Relaxed structures: Fm-3m PaN(100) on Fm-3m InTe(100)

8 cells of PaN(100) on 5 of InTe(100), with [010] along [01-3]; the film is strained by −0.7% and −0.7% in the plane and +0.8% along its normal. The learned potential PET-MAD placed the film on the substrate, for up to three pairs of terminations. DFT then relaxed up to 6 Å on each side of the interface, with the rest of the substrate held and the rest of the film rigid, and the same atoms of each slab alone.

The interface (20 In, 40 N, 40 Pa and 20 Te atoms), relaxed in r2SCAN+rVV10:
120
Lattice="4.3823 8.7645 0 -8.7645 4.3823 0 0 0 35.84" pbc="T T F"
Te -4.385 4.377 6.72
Te -0.003 4.377 6.72
Te -4.385 8.76 6.72
Te -0.003 8.76 6.72
Te 4.38 8.76 6.72
In -2.194 2.183 7.005
In -6.577 6.565 7.005
In -2.194 6.565 7.005
In 2.188 6.565 7.005
In -2.194 10.947 7.005
In -4.381 4.377 9.832
In 0.001 4.377 9.832
In -4.381 8.759 9.832
In 0.001 8.759 9.832
In -4.381 13.142 9.832
Te -2.191 2.188 10.017
Te -6.574 6.57 10.017
Te -2.191 6.57 10.017
Te 2.191 6.57 10.017
Te -2.191 10.952 10.017
In -6.553 6.675 13.122
In -2.232 6.669 13.077
In 2.14 6.672 13.13
In -2.202 11.019 13.103
Te -0.002 0.078 13.24
In -2.196 2.302 13.172
Te -4.432 4.439 13.274
Te 0.003 4.466 13.253
Te -4.424 8.917 13.281
Te -0.007 8.887 13.256
In -4.373 13.112 16.103
In -4.413 4.492 16.22
In 0.011 4.491 16.176
Te -2.232 6.612 16.225
In -4.395 8.84 16.246
In -0.068 8.88 16.191
Te -6.526 6.724 16.349
Te -2.164 10.956 16.317
Te -2.165 2.361 16.429
Te 2.039 6.701 16.359
Pa -4.511 2.513 19.022
Pa 2.085 4.72 19.017
Pa -1.235 3.672 19.192
Pa -5.593 5.817 19.207
Pa 0.992 7.984 19.197
Pa -3.391 10.235 19.18
Pa -0.129 0.39 19.257
N -6.717 3.674 19.324
N -3.37 4.721 19.319
N -0.086 5.829 19.302
Pa -2.294 6.937 19.287
N -4.528 7.946 19.327
N -1.216 9.132 19.31
N -2.409 1.393 19.434
N 0.937 2.614 19.371
N 3.254 6.922 19.368
N -4.496 2.538 21.584
N 2.071 4.73 21.581
N -0.118 0.35 21.702
Pa -2.32 1.453 21.726
Pa 0.979 2.556 21.716
Pa -6.682 3.641 21.709
N -1.205 3.647 21.657
Pa -3.405 4.727 21.712
N -5.588 5.832 21.673
Pa -0.106 5.835 21.711
N -2.313 6.928 21.746
Pa 3.17 6.917 21.713
Pa -4.506 8.024 21.708
N 0.977 8.038 21.66
Pa -1.219 9.127 21.709
N -3.414 10.221 21.657
Pa -0.118 0.355 24.181
N -2.309 1.451 24.181
Pa -4.5 2.546 24.181
N 0.978 2.546 24.181
N -6.691 3.642 24.181
Pa -1.213 3.642 24.181
N -3.404 4.738 24.181
Pa 2.074 4.738 24.181
Pa -5.596 5.833 24.181
N -0.118 5.833 24.181
Pa -2.309 6.929 24.181
N 3.169 6.929 24.181
N -4.5 8.024 24.181
Pa 0.978 8.024 24.181
N -1.213 9.12 24.181
Pa -3.404 10.215 24.181
Pa -2.308 1.445 26.645
Pa 0.979 2.54 26.645
Pa -6.69 3.636 26.645
Pa -3.403 4.731 26.645
Pa -0.117 5.827 26.645
Pa 3.17 6.923 26.645
Pa -4.499 8.018 26.645
Pa -1.212 9.114 26.645
N -0.123 0.356 26.738
N -4.505 2.547 26.738
N -1.219 3.643 26.738
N 2.068 4.739 26.738
N -5.601 5.834 26.738
N -2.314 6.93 26.738
N 0.972 8.025 26.738
N -3.41 10.217 26.738
Pa -0.119 0.351 29.044
Pa -4.501 2.542 29.044
Pa -1.214 3.638 29.044
Pa 2.072 4.733 29.044
Pa -5.597 5.829 29.044
Pa -2.31 6.924 29.044
Pa 0.977 8.02 29.044
Pa -3.406 10.211 29.044
N -2.329 1.452 29.118
N 0.958 2.547 29.118
N -6.711 3.643 29.118
N -3.424 4.738 29.118
N -0.138 5.834 29.118
N 3.149 6.929 29.118
N -4.52 8.025 29.118
N -1.233 9.121 29.118

The strained slab of Fm-3m PaN(100) alone (40 N and 40 Pa atoms), relaxed in r2SCAN+rVV10:
80
Lattice="4.3823 8.7645 0 -8.7645 4.3823 0 0 0 23.04" pbc="T T F"
N -2.327 1.51 6.517
N 0.96 2.605 6.517
N -6.71 3.7 6.517
N -3.423 4.796 6.517
N -0.136 5.892 6.517
N 3.15 6.987 6.517
N -4.518 8.083 6.517
N -1.231 9.179 6.517
Pa -0.135 0.415 6.624
Pa -4.517 2.606 6.624
Pa -1.23 3.702 6.624
Pa 2.056 4.797 6.624
Pa -5.613 5.893 6.624
Pa -2.326 6.988 6.624
Pa 0.961 8.084 6.624
Pa -3.422 10.275 6.624
N -0.134 0.414 9.029
Pa -2.324 1.51 9.043
N -4.516 2.606 9.029
Pa 0.963 2.605 9.043
Pa -6.707 3.701 9.043
N -1.229 3.701 9.029
Pa -3.42 4.796 9.042
N 2.058 4.797 9.029
N -5.611 5.892 9.029
Pa -0.133 5.892 9.042
N -2.325 6.988 9.029
Pa 3.154 6.988 9.042
Pa -4.515 8.083 9.042
N 0.962 8.083 9.029
Pa -1.229 9.179 9.042
N -3.42 10.275 9.029
Pa -0.132 0.414 11.517
N -2.323 1.509 11.517
Pa -4.514 2.605 11.517
N 0.964 2.605 11.517
N -6.705 3.7 11.517
Pa -1.227 3.7 11.517
N -3.419 4.796 11.517
Pa 2.059 4.796 11.517
Pa -5.61 5.891 11.517
N -0.132 5.892 11.517
Pa -2.323 6.987 11.517
N 3.155 6.987 11.517
N -4.514 8.083 11.517
Pa 0.964 8.083 11.517
N -1.227 9.178 11.517
Pa -3.419 10.274 11.517
Pa -2.322 1.503 13.981
Pa 0.965 2.599 13.981
Pa -6.704 3.694 13.981
Pa -3.417 4.79 13.981
Pa -0.131 5.885 13.981
Pa 3.156 6.981 13.981
Pa -4.513 8.076 13.981
Pa -1.226 9.172 13.981
N -0.137 0.415 14.074
N -4.52 2.606 14.074
N -1.233 3.701 14.074
N 2.054 4.797 14.074
N -5.615 5.893 14.074
N -2.329 6.988 14.074
N 0.958 8.084 14.074
N -3.424 10.275 14.074
Pa -0.133 0.409 16.381
Pa -4.515 2.6 16.381
Pa -1.229 3.696 16.381
Pa 2.058 4.792 16.381
Pa -5.611 5.887 16.381
Pa -2.324 6.983 16.381
Pa 0.962 8.078 16.381
Pa -3.42 10.269 16.381
N -2.343 1.51 16.454
N 0.944 2.606 16.454
N -6.725 3.701 16.454
N -3.439 4.797 16.454
N -0.152 5.892 16.454
N 3.135 6.988 16.454
N -4.534 8.083 16.454
N -1.247 9.179 16.454
